Relaxed structures from a DFT study of an interstitial O2 molecule in amorphous InGaZnO4 of low density (5.24 g/cm³)

They can include metastable forms and reference structures, such as a clean host or a free molecule. Learned potentials proposed many of the starting structures, and made any amorphous part.

A periodic cell (Ga24In24O98Zn24, charge -2), relaxed in HSE06:
170
Lattice="13.1922 0 0 0 13.1922 0 0 0 13.1922" pbc="T T T"
O 3.613 1.856 0.006
O 6.288 8.283 0.34
Ga 10.208 8.896 0.281
Ga 8.187 0.819 0.392
O 11.449 2.67 0.391
O 12.345 11.829 0.392
O 2.675 12.657 0.494
In 11.527 0.54 0.624
O 9.86 7.103 0.573
Zn 12.855 3.994 0.749
O 7.465 5.41 0.934
O 0.475 0.857 1.01
Ga 9.875 3.448 1.06
O 12.846 5.942 1.183
O 8.448 2.358 1.35
Zn 7.201 11.217 1.331
O 1.468 9.832 1.508
In 1.014 11.896 1.51
O 5.325 12.157 1.556
O 3.237 4.623 1.713
Zn 4.355 6.261 1.704
O 9.816 9.969 1.723
O 8.24 12.796 1.759
In 4.046 0.565 1.944
O 2.659 7.311 1.989
In 10.781 6.54 2.34
Zn 5.977 8.571 2.283
Zn 0.979 2.138 2.353
In 1.417 5.696 2.421
O 10.423 4.45 2.471
O 10.899 0.335 2.631
O 4.281 9.531 2.609
Ga 7.484 5.774 2.681
O 0.402 3.88 2.808
Ga 2.569 8.982 2.767
O 9.989 9.047 2.832
O 5.415 1.953 2.856
Zn 7.311 2.368 2.932
O 5.811 6.674 2.913
O 6.959 10.108 2.904
O 2.737 1.834 2.955
Zn 4.024 3.345 3.024
Ga 9.17 13.09 3.345
O 0.168 11.909 3.382
O 3.157 12.344 3.405
O 7.094 4.198 3.567
O 8.956 6.452 3.59
In 4.96 11.219 3.593
O 11.978 7.46 3.739
Ga 12.248 0.075 3.88
Zn 8.403 9.371 4.036
O 0.322 1.408 4.172
O 8.59 1.42 4.256
Zn 10.027 4.687 4.376
O 1.365 6.215 4.435
Zn 11.332 9.142 4.353
O 6.031 12.82 4.407
O 1.875 9.252 4.454
O 8.962 11.684 4.524
O 4.074 4.396 4.602
In 2.27 0.492 4.705
Zn 5.069 6.016 4.694
Zn 5.39 1.339 4.896
In 0.018 3.373 4.938
Zn 0.783 10.799 4.902
Ga 12.817 6.463 4.998
O 11.866 4.935 5.06
O 7.279 8.24 5.23
O 4.3 7.653 5.329
Ga 7.217 4.134 5.388
O 11.282 13.119 5.375
O 9.797 9.418 5.568
O 5.443 10.455 5.576
O 3.648 1.656 5.699
In 2.312 7.626 5.675
O 12.312 10.164 5.692
In 7.162 11.626 5.658
Zn 8.225 6.623 5.818
Zn 10.552 11.347 5.826
O 6.67 2.494 5.941
O 8.9 4.656 5.854
Ga 5.674 8.687 5.95
Ga 3.411 3.473 6.047
O 1.445 12.281 6.04
Ga 8.199 1.469 6.091
O 6.385 5.617 6.111
O 1.615 3.802 6.188
O 0.168 7.407 6.516
O 12.435 2.607 6.767
O 7.619 13.161 6.933
In 11.342 0.987 7.143
O 9.458 2.099 7.331
Ga 9.309 9.051 7.282
Zn 12.479 9.126 7.409
O 4.324 3.959 7.54
O 8.901 7.298 7.531
O 7.97 10.411 7.469
O 10.43 12.347 7.727
Zn 0.606 3.397 7.844
O 2.622 7.115 7.76
O 5.586 8.556 7.84
Ga 1.205 12.191 7.825
Zn 5.996 4.918 7.891
Ga 0.892 6.678 8.131
O 10.729 9.577 8.349
Zn 8.525 12.252 8.329
O 13.061 0.186 8.496
O 0.352 10.642 8.454
Ga 9.144 3.357 8.67
Ga 6.81 9.624 8.716
O 7.7 4.537 8.778
O 0.238 5.148 8.835
O 2.723 12.544 8.773
In 4.177 7.694 9.136
O 13.121 7.894 9.107
In 11.648 11.473 9.134
O 1.805 2.8 9.231
O 10.313 4.664 9.328
In 8.786 6.34 9.394
In 3.709 3.857 9.473
O 4.984 5.718 9.471
O 5.995 11.021 9.543
O 3.013 9.429 9.637
Zn 2.676 1.053 9.695
In 3.982 11.262 9.75
Zn 11.891 6.15 9.775
O 7.979 8.753 9.802
O 4.357 1.937 9.957
Ga 12.946 0.913 10.25
O 9.482 2.276 10.233
In 0.953 9.308 10.189
O 8.485 12.53 10.193
Zn 10.202 9.023 10.334
O 10.408 7.146 10.371
O 12.444 2.637 10.464
O 11.428 13.086 10.57
O 11.845 10.169 10.71
Ga 9.684 0.544 10.824
In 0.81 4.011 10.823
O 5.368 8.007 10.926
O 2.693 4.803 11.024
Zn 6.789 12.159 11.129
O 1.327 0.686 11.183
In 10.823 3.713 11.17
O 4.574 12.521 11.324
In 5.806 5.682 11.425
O 7.757 6.373 11.379
O 12.433 5.252 11.552
In 5.189 1.655 11.768
In 7.3 8.983 11.789
O 1.235 7.842 11.925
O 1.057 10.529 11.923
O 5.236 3.775 11.97
O 9.283 9.491 12.057
O 6.886 0.701 12.321
Ga 12.432 10.473 12.403
Ga 4.689 8.077 12.643
O 6.596 10.855 12.607
O 9.769 0.553 12.67
O 9.634 4.405 12.677
Zn 12.845 6.947 12.669
O 3.608 9.52 12.804
Ga 1.835 1.189 12.889
O 1.27 3.208 12.886
In 3.326 4.083 12.893
Ga 8.67 5.947 12.924
O 4.375 6.286 12.922
Ga 1.796 9.186 13.011
O 12.017 8.811 13.148
In 4.437 11.415 13.07
